Relaxed structures: Im-3m Cs(100) on Pnnm PtGe2(101)

1 cell of Cs(100) on 1 of PtGe2(101), with [010] along [010]; the film is strained by +5.0% and +0.9% in the plane and −0.7% along its normal. The learned potential PET-MAD placed the film on the substrate, for up to three pairs of terminations. DFT then relaxed up to 6 Å on each side of the interface, with the rest of the substrate held and the rest of the film rigid, and the same atoms of each slab alone.

The interface (Cs4Ge20Pt10), relaxed in r2SCAN+rVV10:
34
Lattice="6.2158 0 0 0 6.4652 0 0 0 34.56" pbc="T T F"
Ge 0.83 1.388 6.603
Ge 2.301 4.624 6.6
Pt 3.066 2.34 6.958
Pt 0.062 5.572 6.958
Ge 3.967 0.017 7.074
Ge 5.377 3.249 7.071
Ge 2.303 3.183 9.131
Ge 0.808 6.415 9.137
Pt 3.123 0.797 9.473
Pt 6.203 4.026 9.474
Ge 5.404 1.696 9.867
Ge 3.921 4.928 9.866
Ge 2.319 1.815 11.657
Ge 0.789 5.048 11.657
Pt 0 2.671 12.094
Pt 3.108 5.904 12.094
Ge 5.427 0.295 12.531
Ge 3.897 3.527 12.531
Ge 2.31 0.427 14.295
Ge 0.794 3.66 14.295
Pt 0.002 1.295 14.709
Pt 3.101 4.527 14.708
Ge 3.894 2.137 15.137
Ge 5.425 5.37 15.134
Ge 0.824 2.276 16.985
Ge 2.276 5.509 16.983
Pt 3.143 3.164 17.286
Pt 6.173 6.397 17.284
Ge 3.874 0.871 17.7
Ge 5.44 4.106 17.695
Cs 0.116 1.735 20.33
Cs 2.954 4.965 20.335
Cs 3.199 1.675 24.855
Cs 0.092 4.912 27.911

The strained slab of Im-3m Cs(100) alone (Cs4), relaxed in r2SCAN+rVV10:
4
Lattice="6.2158 0 0 0 6.4652 0 0 0 22.4" pbc="T T F"
Cs 3.158 1.51 6.662
Cs 0.052 4.793 9.632
Cs 3.169 1.657 12.681
Cs 0.061 4.894 15.737
